Relaxed structures from a DFT study of these cases:
- an O vacancy with added 2 H near the interface of amorphous Al2O3 on amorphous InGaZnO4
- an O vacancy near the interface of amorphous Al2O3 on amorphous InGaZnO4

They can include metastable forms and reference structures, such as a clean host or a free molecule. Learned potentials proposed many of the starting structures, and made any amorphous part.

A periodic cell (Al52Ga20H2In20O157Zn20, charge +2), relaxed in r2SCAN:
271
Lattice="11 0 0 0 11 0 0 0 25.6374" pbc="T T T"
Ga 8.337 3.855 0.288
In 2.405 3.975 0.293
O 7.596 9.427 0.286
O 0.422 10.035 0.252
O 5.678 7.061 0.576
Zn 6.985 0.223 0.677
Zn 3.497 0.316 0.759
In 3.548 7.298 0.995
Ga 5.648 5.21 1.109
O 9.021 5.405 1.077
In 9.499 9.201 1.08
O 5.609 3.123 1.193
O 1.495 7.856 1.169
O 3.781 5.247 1.266
In 0.003 6.262 1.286
H 4.046 2.674 1.543
O 8.98 2.728 1.59
Zn 10.876 3.032 1.603
O 0.417 1.152 1.705
O 3.138 2.275 1.656
Zn 1.769 9.79 1.8
O 0.94 4.508 2.155
O 5.906 0.303 2.338
O 9.674 7.617 2.542
O 8.876 10.68 2.455
Ga 6.017 2.118 2.635
O 6.367 5.52 2.849
O 4.248 7.772 2.924
Zn 8.458 5.886 2.971
Ga 10.474 0.36 3.067
In 4.218 9.938 3.297
O 0.514 9.788 3.414
Zn 8.967 2.899 3.547
Ga 2.918 2.065 3.552
O 1.053 6.736 3.615
O 7.314 2.063 3.874
O 4.688 2.668 3.868
Ga 10.799 8.067 3.946
Ga 1.353 4.898 3.954
Zn 5.017 4.694 4.057
In 7.396 10.877 4.125
O 2.957 0.404 4.224
O 9.383 4.611 4.233
Zn 2.881 7.149 4.199
In 5.993 7.354 4.252
O 5.959 9.399 4.318
O 1.655 3.048 4.354
O 10.199 1.496 4.483
O 3.221 5.226 4.536
O 7.9 6.901 4.941
Zn 1.642 10.197 5.047
O 2.986 8.832 5.069
O 6.2 4.194 5.547
O 8.785 10.073 5.463
Ga 5.688 2.405 5.571
Zn 0.147 2.99 5.685
O 10.675 8.166 5.738
O 6.507 0.833 5.895
O 0.863 4.961 5.865
In 8.288 4.998 5.95
O 5.053 6.83 6.087
In 2.779 4.127 6.419
In 9.781 0.573 6.471
O 4.095 2.373 6.581
In 8.669 8.248 6.569
Zn 0.292 6.58 6.723
O 0.838 10.776 6.719
In 3.874 8.318 6.904
O 9.689 2.662 6.984
Zn 2.705 0.964 7.111
O 1.477 2.584 7.185
O 9.405 6.327 7.349
O 4.107 10.42 7.298
Zn 5.662 5.435 7.389
O 1.743 7.715 7.59
In 6.336 10.826 7.667
O 7.429 4.473 7.787
O 7.026 8.812 7.771
Ga 0.814 9.326 7.899
O 4.009 4.547 8.039
O 8.421 0.433 8.105
In 8.07 2.575 8.487
O 6.058 1.897 8.605
Ga 4.391 2.739 8.559
O 10.108 9.057 8.596
In 0.242 3.062 8.831
Zn 8.542 5.54 9.012
O 4.184 8.338 9.019
O 3.304 1.197 9.123
Ga 3.853 10.236 9.199
O 5.927 6.129 9.278
O 1.943 9.78 9.355
O 10.938 1.111 9.513
O 9.42 3.817 9.622
Zn 2.263 7.614 9.561
In 6.293 8.165 9.649
O 5.677 10.408 9.79
O 1.728 3.9 9.99
In 9.339 10.922 9.953
Zn 1.625 0.521 10.148
Ga 9.994 7.905 10.111
O 8.323 7.077 10.213
Ga 4.696 5.294 10.345
O 4.559 3.423 10.378
O 0.497 6.927 10.353
Zn 6.088 1.284 10.54
O 8.044 1.501 10.554
O 3.203 6.425 10.761
Ga 2.898 2.991 11.181
O 9.764 9.374 11.276
In 1.257 5.347 11.575
O 2.174 1.403 11.726
In 9.158 2.844 11.687
O 3.374 9.373 11.843
Zn 7.523 6.265 11.945
O 5.885 8.498 11.946
O 5.435 5.937 12.022
Ga 4.217 7.521 11.981
O 10.939 3.707 12.147
O 5.231 1.228 12.243
O 8.115 4.524 12.398
Zn 4.997 10.338 12.389
O 2.856 4.229 12.511
O 10.122 1.128 12.771
Ga 0.944 1.296 13.077
Ga 9.79 8.903 13.061
O 8.29 7.726 13.195
Ga 2.272 9.125 13.326
Zn 4.355 4.891 13.423
O 0.544 8.248 13.403
O 3.248 7.359 13.516
Ga 5.921 2.039 13.708
O 0.666 5.556 13.672
O 7.78 2.191 13.803
Ga 6.681 8.424 13.751
Al 10.992 3.976 13.895
O 1.477 10.751 13.928
O 5.866 3.844 14.033
Al 7.751 4.059 14.063
O 6.233 10.172 14.076
O 0.975 2.594 14.361
O 9.471 9.913 14.542
Al 0.671 6.957 14.638
In 9.297 1.042 14.77
O 9.473 3.885 14.838
O 7.452 5.561 15.058
O 3.058 9.221 15.14
O 5.725 7.6 15.222
O 4.112 5.679 15.344
Al 3.633 7.496 15.325
O 5.31 1.437 15.399
O 10.208 7.212 15.567
Al 1.873 10.422 15.66
Al 6.18 10.916 15.674
Al 5.809 5.649 15.83
O 1.966 6.753 15.781
O 3.041 3.366 15.869
Al 8.668 6.448 16.029
Al 9.804 8.947 15.989
Al 1.361 2.499 16.13
Al 2.468 5.026 16.114
O 7.834 0.263 16.227
O 2.192 0.962 16.351
O 10.49 1.857 16.432
Al 4.567 2.728 16.447
O 0.675 4.239 16.426
O 8.19 8.201 16.356
O 0.402 9.656 16.421
Al 9.825 3.571 16.679
O 5.718 4.071 16.802
O 5.528 9.748 16.827
Al 6.503 8.187 16.904
O 8.07 2.806 17.187
O 8.914 5.139 17.223
O 3.949 7.657 17.291
O 6.608 6.368 17.386
Al 7.269 4.303 17.621
Al 7.937 1.164 17.739
Al 4.159 9.296 17.833
O 2.689 10.136 17.788
O 2.577 5.195 17.883
O 4.244 1.898 17.965
O 1.494 2.506 18.146
Al 0.925 9.561 18.14
Al 2.591 1.01 18.194
Al 2.694 6.87 18.296
Al 1.108 4.299 18.497
O 6.489 0.598 18.612
O 10.241 3.463 18.567
O 1.329 7.913 18.582
O 6.774 8.501 18.695
O 10.171 9.072 18.686
O 9.283 0.802 18.824
Al 10.862 1.782 18.771
O 0.815 0.174 18.924
O 0.086 5.714 18.942
Al 7.197 6.775 19.121
Al 9.434 5.007 19.261
Al 10.656 7.405 19.317
O 7.435 4.672 19.353
O 8.912 6.787 19.383
Al 5.061 1.489 19.501
O 4.631 9.293 19.648
Al 6.416 10.066 19.578
Al 9.457 10.289 19.728
O 3.34 0.806 19.946
O 3.429 6.744 19.917
O 1.851 4.241 20.295
O 5.936 6.377 20.322
O 5.938 2.743 20.507
O 7.92 10.048 20.52
O 0.405 1.895 20.559
Al 4.781 7.701 20.635
Al 0.941 0.177 20.796
Al 6.117 4.595 20.766
O 5.6 0.239 20.867
O 2.012 9.706 20.875
O 9.707 4.714 21.043
Al 2.926 5.449 20.994
Al 3.733 10.358 21.003
O 0.038 7.447 21.062
O 10.366 10.417 21.198
Al 1.322 3.03 21.463
O 4.368 4.571 21.604
Al 6.547 1.565 21.83
Al 0.082 5.756 21.845
Al 1.596 8.156 21.784
O 6.386 8.451 21.78
O 3.732 8.353 21.964
O 1.888 6.332 22.122
O 8.229 2.214 22.242
Al 7.683 9.619 22.201
Al 8.742 3.976 22.303
O 7.15 4.787 22.317
O 2.721 2.435 22.44
H 6.308 7.706 22.399
O 1.039 0.411 22.618
O 0.553 4.052 22.64
O 3.878 10.907 22.805
Al 4.154 3.35 22.872
O 6.961 0.044 23.035
Al 10.631 10.252 22.969
O 5.585 2.327 23.146
O 9.102 9.077 23.103
Al 2.511 0.894 23.325
O 10.054 5.939 23.332
O 0.777 8.84 23.315
O 5.149 6.506 23.464
Al 4.184 7.93 23.606
Al 6.621 5.692 23.763
Al 5.34 10.79 23.807
Al 8.684 1.714 23.92
Al 9.376 7.458 23.872
O 9.235 3.563 24.127
O 7.654 7.094 24.229
O 10.012 0.582 24.253
Al 10.962 4.308 24.253
O 5.395 9.089 24.314
O 4.042 3.491 24.641
O 2.877 8.051 24.749
O 2.205 0.793 25.021
Al 5.661 2.566 25.027
Al 1.091 8.457 25.055
O 7.448 1.908 25.189
O 6.676 4.543 25.157
O 0.988 5.385 25.221
Al 6.607 8.163 25.246
O 5.123 0.752 25.289
O 0.529 2.828 25.295
O 10.322 7.773 25.337
Al 0.471 0.903 25.505

A periodic cell (Al52Ga20H2In20O157Zn20, charge +4), relaxed in HSE06:
271
Lattice="11 0 0 0 11 0 0 0 25.6374" pbc="T T T"
Ga 8.386 3.685 0.199
In 3.81 7.4 0.442
O 0.378 9.787 0.358
O 7.716 9.757 0.404
In 2.645 4.139 0.465
Zn 3.509 0.863 0.646
O 1.55 7.391 0.627
O 5.899 7.374 0.903
In 10.922 6.021 0.986
Zn 8.036 0.698 1.073
O 8.991 5.155 1.137
In 9.456 8.973 1.087
Ga 5.84 5.388 1.2
O 5.854 3.288 1.272
O 3.966 5.523 1.294
O 9.174 2.431 1.458
Zn 0.116 2.797 1.541
O 2.955 2.451 1.641
O 0.569 0.912 1.76
Zn 1.578 8.956 1.865
O 0.896 4.448 2.117
O 4.591 0.357 2.216
O 3.417 8.489 2.286
Ga 5.602 1.89 2.388
O 9.694 7.379 2.486
O 9.104 10.433 2.58
O 7.252 1.291 2.946
O 6.452 5.635 3.015
Zn 8.564 5.59 3.003
Ga 10.698 0.162 3.159
Ga 2.921 2.043 3.397
Zn 8.777 2.529 3.39
O 1.171 6.732 3.447
O 0.602 9.526 3.466
In 4.295 9.871 3.577
Ga 1.466 4.896 3.83
Zn 3.061 7.109 3.768
O 4.705 2.562 3.893
Ga 10.748 7.793 3.921
O 6.187 9.17 3.999
Zn 5.155 4.554 4.094
O 9.269 4.172 4.219
In 7.657 10.632 4.216
O 3.34 5.242 4.347
O 2.884 0.39 4.381
O 1.739 3.025 4.353
O 10.158 1.307 4.502
In 6.415 7.217 4.503
O 3.229 8.633 5.005
O 8.285 6.732 5.092
H 3.33 0.712 5.191
Zn 1.499 9.497 5.245
Zn -0.001 3.017 5.503
O 6.368 3.885 5.497
Ga 5.59 2.226 5.634
O 6.58 0.709 5.722
O 0.896 4.959 5.682
O 10.903 8.084 5.69
O 8.885 9.96 5.718
In 8.454 4.728 6.048
O 5.248 6.703 6.114
In 2.738 3.951 6.21
O 3.917 2.08 6.436
In 9.874 0.548 6.664
O 0.94 10.635 6.737
Zn 0.471 6.488 6.767
In 8.918 8.113 6.799
O 9.526 2.681 6.873
In 4.017 8.142 6.935
O 1.298 2.638 7.118
Zn 2.367 0.978 7.246
O 4.347 10.221 7.202
O 9.627 6.136 7.4
Zn 5.707 5.335 7.504
O 1.887 7.673 7.581
In 6.501 10.721 7.621
O 4.026 4.345 7.758
O 7.129 8.684 7.787
O 7.465 4.486 7.854
Ga 0.913 9.247 8.015
O 8.484 0.412 8.25
O 6.037 1.85 8.415
In 8.045 2.559 8.517
Ga 4.366 2.655 8.503
O 10.209 8.825 8.503
In 0.273 3.064 8.871
O 3.306 1.112 8.998
O 4.249 8.26 9.037
Zn 8.66 5.5 9.06
Ga 3.959 10.168 9.069
O 0.044 0.989 9.194
O 5.892 6.074 9.342
O 2.057 9.738 9.378
O 9.486 3.767 9.643
Zn 2.337 7.532 9.614
In 6.34 8.112 9.673
O 5.734 10.381 9.717
O 1.694 3.919 10.048
Zn 1.677 0.485 10.125
Ga 10.026 7.887 10.14
O 8.358 7.04 10.223
In 9.449 0.188 10.28
O 4.508 3.411 10.3
O 0.535 6.908 10.398
Zn 6.082 1.208 10.483
O 7.96 1.689 10.537
Ga 4.755 5.265 10.503
O 3.247 6.376 10.831
Ga 2.894 3.032 11.208
O 9.746 9.364 11.232
O 2.183 1.424 11.666
In 9.144 2.95 11.746
In 1.198 5.318 11.674
O 3.38 9.352 11.865
Zn 7.563 6.354 12.031
Ga 4.224 7.523 12.031
O 5.892 8.485 11.959
O 10.156 0.995 12.149
O 5.459 5.929 12.126
O 5.262 1.215 12.205
O 10.984 3.606 12.338
Zn 4.945 10.346 12.442
O 8.161 4.616 12.457
O 2.846 4.216 12.574
Ga 0.834 1.273 12.902
Ga 9.779 9.004 13.055
O 8.284 7.844 13.226
Ga 2.236 9.113 13.309
O 0.49 8.287 13.408
Zn 4.362 4.862 13.502
O 3.207 7.37 13.526
O 0.48 5.607 13.645
Ga 6.007 1.992 13.66
O 7.891 2.167 13.697
Ga 6.662 8.485 13.79
O 1.444 10.769 13.812
O 5.912 3.788 13.997
Al 10.97 3.984 14.134
Al 7.723 4.112 14.09
O 6.207 10.229 14.099
O 0.495 2.237 14.419
O 9.496 10.084 14.517
Al 0.577 6.992 14.638
In 9.334 1.178 14.906
O 9.341 3.829 14.932
O 7.411 5.643 15.05
O 2.987 9.256 15.12
O 5.683 7.66 15.236
O 4.085 5.714 15.348
Al 3.557 7.532 15.331
O 5.328 1.498 15.357
O 10.14 7.301 15.591
Al 1.806 10.483 15.56
O 2.991 3.377 15.747
O 1.906 6.764 15.731
Al 6.16 10.981 15.7
Al 5.779 5.766 15.851
O 0.625 4.234 15.966
Al 2.396 5.036 16.049
Al 9.764 9.05 15.969
Al 1.3 2.501 16.113
Al 8.586 6.554 16.068
O 7.811 0.375 16.247
O 2.144 0.988 16.313
O 8.128 8.335 16.311
Al 4.55 2.803 16.37
O 0.368 9.743 16.38
O 10.421 1.91 16.658
Al 9.726 3.63 16.75
O 5.688 4.162 16.774
O 5.474 9.816 16.826
Al 6.46 8.279 16.91
O 8.886 5.222 17.235
O 8.017 2.903 17.304
O 3.885 7.699 17.284
O 6.621 6.459 17.373
Al 7.204 4.417 17.658
Al 7.893 1.241 17.785
O 2.426 5.22 17.816
Al 4.112 9.341 17.837
O 2.676 10.217 17.809
O 4.22 1.989 17.891
O 1.483 2.618 18.061
Al 0.906 9.65 18.097
Al 2.57 1.085 18.153
Al 2.629 6.891 18.285
O 1.301 7.993 18.537
O 6.431 0.676 18.604
O 10.286 3.59 18.551
O 10.146 9.163 18.642
Al 10.81 1.828 18.671
Al 1.133 4.323 18.708
O 6.698 8.58 18.686
O 0.802 0.264 18.871
O 9.214 0.853 18.876
O 0.123 5.781 19.046
Al 7.179 6.868 19.143
Al 9.421 5.115 19.259
O 8.913 6.896 19.314
Al 10.654 7.503 19.297
Al 5.036 1.646 19.447
O 7.374 4.854 19.369
Al 6.345 10.156 19.59
O 4.58 9.414 19.671
Al 9.361 10.304 19.723
O 3.338 0.982 19.903
O 3.4 6.758 19.889
O 1.962 4.231 20.344
O 5.929 6.55 20.384
O 0.423 1.969 20.482
O 5.867 2.946 20.457
O 7.829 9.996 20.535
Al 4.716 7.816 20.668
Al 0.878 0.251 20.758
Al 6.098 4.777 20.839
O 5.601 0.433 20.858
O 2.036 9.857 20.899
Al 3.736 10.574 20.94
O 9.642 4.78 20.99
O 0.022 7.58 21.027
Al 2.892 5.551 21.078
O 10.315 10.49 21.143
Al 1.321 3.037 21.473
Al 6.547 1.808 21.738
O 4.349 4.743 21.753
Al 10.955 5.848 21.802
Al 1.605 8.213 21.752
O 3.514 8.21 21.96
O 5.93 8.719 22.011
O 1.723 6.334 22.131
O 8.171 2.474 22.226
Al 7.448 9.645 22.218
O 7.044 5.019 22.432
Al 8.762 4.321 22.462
O 0.948 0.485 22.61
O 2.681 2.465 22.557
O 0.437 4.032 22.579
O 3.924 10.939 22.794
Al 4.124 3.419 22.916
Al 10.505 10.265 22.889
O 7.102 0.269 23.042
O 8.959 9.117 23
O 5.543 2.367 23.117
O 9.671 6.009 23.084
O 0.665 8.876 23.248
Al 2.464 0.839 23.307
Al 4.6 8.414 23.314
Al 8.525 1.567 23.74
Al 5.431 0.2 23.838
Al 9.168 7.516 23.751
Al 6.444 5.957 23.862
O 4.905 6.819 24.043
O 9.898 0.456 24.242
O 9.334 3.571 24.163
Al 0.13 3.741 24.24
O 7.505 7.333 24.335
O 5.481 9.488 24.482
O 2.94 8.71 24.613
O 4.103 3.691 24.66
H 2.931 9.678 24.764
Al 0.93 8.4 24.907
O 2.218 0.334 24.982
O 7.501 2.071 25.147
Al 5.713 2.83 25.086
O 0.982 4.975 25.138
O 0.604 2.389 25.244
O 6.655 4.721 25.172
O 10.197 7.653 25.21
O 5.103 1.133 25.27
Al 6.645 8.512 25.413
Al 0.486 0.612 25.533

A periodic cell (Al52Ga20H2In20O157Zn20, charge +2), relaxed in HSE06:
271
Lattice="11 0 0 0 11 0 0 0 25.6374" pbc="T T T"
Ga 8.344 3.607 0.211
O 7.601 9.415 0.27
O 0.352 9.841 0.307
In 2.59 3.935 0.417
Zn 6.778 0.127 0.582
Zn 3.634 0.651 0.632
O 5.785 7.103 0.662
O 8.835 5.254 1.019
In 10.79 5.975 0.973
In 3.687 7.319 1.02
Ga 5.775 5.192 1.071
In 9.444 9.051 1.114
O 5.872 3.152 1.174
O 1.491 7.46 1.195
O 3.906 5.28 1.297
H 3.157 9.941 1.444
O 3.001 2.243 1.6
O 9.151 2.622 1.561
Zn 0.049 2.827 1.607
O 0.43 0.877 1.718
Zn 1.62 10.199 1.888
O 5.337 0.249 2.039
O 0.851 4.492 2.165
H 1.394 7.309 2.192
Ga 5.772 1.98 2.534
O 9.74 7.415 2.479
O 8.864 10.419 2.633
O 6.37 5.574 2.891
Zn 8.439 5.716 2.907
O 4.293 7.887 2.956
Ga 10.393 0.272 3.138
Ga 2.86 2.016 3.401
O 0.47 9.687 3.447
Zn 8.798 2.775 3.455
In 4.377 9.931 3.536
O 1.249 6.808 3.608
O 7.177 1.773 3.662
O 2.787 0.24 3.844
O 4.621 2.567 3.881
Ga 1.383 4.89 3.904
Ga 10.799 7.937 3.914
Zn 5.038 4.615 4.014
O 9.203 4.473 4.224
In 6.117 7.364 4.24
O 1.678 2.991 4.34
Zn 3.062 7.12 4.348
O 6.206 9.428 4.299
O 10.076 1.49 4.425
In 7.667 10.885 4.447
O 3.236 5.168 4.498
Zn 1.629 10.068 5.022
O 7.949 6.937 5.061
O 3.136 8.871 5.15
O 6.189 4.086 5.516
Ga 5.646 2.318 5.568
Zn 0.043 2.826 5.601
O 0.809 4.886 5.749
O 10.713 8.055 5.692
In 8.25 5.005 5.947
O 8.954 10.15 5.872
O 6.61 0.865 6.037
O 5.061 6.806 6.009
In 2.716 3.958 6.279
O 4.04 2.223 6.532
Zn 0.331 6.487 6.698
In 8.769 8.211 6.702
O 1.001 10.665 6.758
In 4.01 8.282 6.984
O 1.405 2.518 7.141
O 9.687 2.526 7.11
In 9.953 0.424 7.156
Zn 2.684 0.866 7.154
Zn 5.607 5.361 7.368
O 9.459 6.241 7.354
O 4.227 10.359 7.373
O 1.858 7.587 7.568
O 7.423 4.47 7.776
O 7.018 8.774 7.809
In 6.399 10.817 7.812
O 3.938 4.452 7.88
Ga 0.933 9.17 7.884
O 10.2 8.903 8.449
O 8.359 0.39 8.532
In 8.019 2.591 8.548
Ga 4.325 2.711 8.511
O 6.008 1.925 8.619
In 0.212 3.063 8.782
Zn 8.563 5.546 9
O 3.272 1.165 9.087
O 4.229 8.291 9.084
O 10.879 0.989 9.27
O 5.874 6.079 9.259
Ga 3.88 10.182 9.263
O 1.981 9.713 9.357
O 9.44 3.847 9.635
Zn 2.267 7.519 9.575
In 6.32 8.107 9.667
O 5.645 10.431 9.908
Zn 1.584 0.501 10.018
O 1.614 3.916 10.009
Ga 9.992 7.968 10.08
O 8.322 7.099 10.196
O 4.459 3.424 10.333
Ga 4.699 5.277 10.401
O 0.469 6.945 10.383
In 9.326 0.258 10.512
Zn 5.984 1.404 10.56
O 7.91 1.806 10.685
O 3.196 6.384 10.797
Ga 2.811 3.022 11.168
O 9.744 9.386 11.282
O 2.074 1.411 11.599
In 1.185 5.355 11.629
In 9.139 3.098 11.72
O 3.412 9.348 11.824
O 5.422 5.917 12.041
Zn 7.516 6.392 11.994
Ga 4.224 7.508 11.992
O 5.921 8.444 11.97
O 5.189 1.243 12.276
O 10.95 3.704 12.302
Zn 5.044 10.331 12.329
O 10.083 1.041 12.423
O 2.812 4.215 12.534
O 8.101 4.674 12.482
Ga 0.871 1.248 12.954
Ga 9.808 8.947 13.094
O 8.301 7.812 13.243
Ga 2.293 9.119 13.299
O 0.541 8.285 13.414
Zn 4.335 4.865 13.452
O 3.25 7.368 13.515
Ga 5.955 2.031 13.702
O 0.586 5.626 13.658
O 7.822 2.211 13.771
Ga 6.683 8.468 13.807
O 1.496 10.756 13.841
O 5.878 3.832 14.032
Al 0.045 4.014 14.105
Al 7.727 4.106 14.106
O 6.251 10.219 14.073
O 0.789 2.399 14.341
O 9.52 10.021 14.56
Al 0.641 7.003 14.656
In 9.286 1.121 14.824
O 9.408 3.84 14.877
O 7.445 5.615 15.081
O 3.077 9.254 15.093
O 5.726 7.635 15.242
O 4.116 5.712 15.343
Al 3.622 7.53 15.329
O 5.332 1.474 15.387
O 10.187 7.277 15.597
Al 1.899 10.46 15.586
Al 6.175 10.948 15.683
O 3.05 3.397 15.784
O 1.964 6.786 15.754
Al 5.807 5.736 15.855
O 0.668 4.257 16.022
Al 9.819 9.018 16.03
Al 1.378 2.513 16.066
Al 2.445 5.054 16.068
Al 8.633 6.527 16.073
O 7.817 0.338 16.233
O 2.215 0.993 16.291
Al 4.588 2.791 16.396
O 8.178 8.294 16.35
O 0.455 9.689 16.36
O 10.488 1.886 16.505
Al 9.79 3.594 16.69
O 5.724 4.14 16.792
O 5.526 9.773 16.812
Al 6.511 8.249 16.949
O 8.932 5.177 17.216
O 8.056 2.843 17.265
O 3.953 7.682 17.292
O 6.657 6.426 17.386
Al 7.267 4.366 17.63
O 2.73 10.184 17.728
Al 7.891 1.18 17.786
O 2.504 5.215 17.84
O 4.275 1.951 17.902
Al 4.183 9.325 17.855
O 1.527 2.584 18.04
Al 2.626 1.056 18.121
Al 0.986 9.592 18.068
Al 2.725 6.881 18.321
O 10.326 3.535 18.503
Al 10.878 1.798 18.631
O 1.373 7.957 18.561
O 10.197 9.102 18.559
O 6.476 0.559 18.658
Al 1.159 4.306 18.65
O 6.736 8.524 18.731
O 0.854 0.209 18.831
O 9.308 0.833 18.771
O 0.135 5.752 18.948
Al 9.46 5.068 19.23
Al 7.217 6.816 19.16
O 7.456 4.787 19.339
O 8.954 6.854 19.344
Al 10.705 7.455 19.288
Al 5.1 1.54 19.438
Al 9.492 10.31 19.64
O 4.563 9.374 19.653
Al 6.388 10.005 19.794
O 3.36 0.903 19.873
O 3.472 6.756 19.933
O 1.931 4.224 20.324
O 0.462 1.912 20.442
O 5.958 2.864 20.391
O 5.971 6.442 20.386
O 8.007 10.148 20.497
Al 0.964 0.197 20.714
Al 4.844 7.794 20.749
Al 6.159 4.673 20.776
O 5.614 0.407 20.907
O 2.07 9.759 20.857
Al 3.74 10.489 20.918
O 9.75 4.7 20.958
Al 2.963 5.484 21.04
O 0.109 7.49 21.02
O 10.44 10.368 21.085
Al 1.343 2.986 21.445
O 6.174 8.84 21.519
Al 6.589 1.76 21.708
O 4.392 4.606 21.653
Al 0.06 5.766 21.799
Al 1.676 8.15 21.761
O 3.606 8.206 22.035
O 1.828 6.266 22.136
Al 7.645 9.584 22.115
O 8.254 2.296 22.203
O 7.191 4.835 22.298
Al 8.867 4.132 22.393
O 1.004 0.446 22.547
O 2.72 2.416 22.478
O 0.474 3.95 22.594
O 3.881 10.894 22.723
Al 10.636 10.186 22.849
Al 4.156 3.352 22.877
O 9.095 9.02 22.973
O 7.138 0.086 23.074
O 5.636 2.398 23.072
O 9.844 5.922 23.111
Al 2.49 0.819 23.294
O 0.812 8.838 23.3
Al 5.401 10.812 23.631
Al 8.519 1.411 23.75
Al 6.588 5.726 23.711
O 5.058 6.477 23.695
Al 4.163 7.935 23.655
Al 9.319 7.427 23.757
O 9.97 0.413 24.169
O 9.309 3.524 24.153
O 7.626 7.114 24.197
Al 0.085 3.825 24.259
O 5.394 9.136 24.28
O 4.071 3.446 24.645
O 2.867 8.069 24.862
O 2.172 0.482 24.964
Al 5.75 2.661 24.966
O 6.664 4.507 25.049
Al 1.071 8.412 25.033
O 5.2 0.817 25.091
O 7.505 1.886 25.151
O 0.99 5.034 25.165
O 10.325 7.638 25.243
Al 6.593 8.163 25.185
O 0.56 2.488 25.298
Al 0.423 0.684 25.421
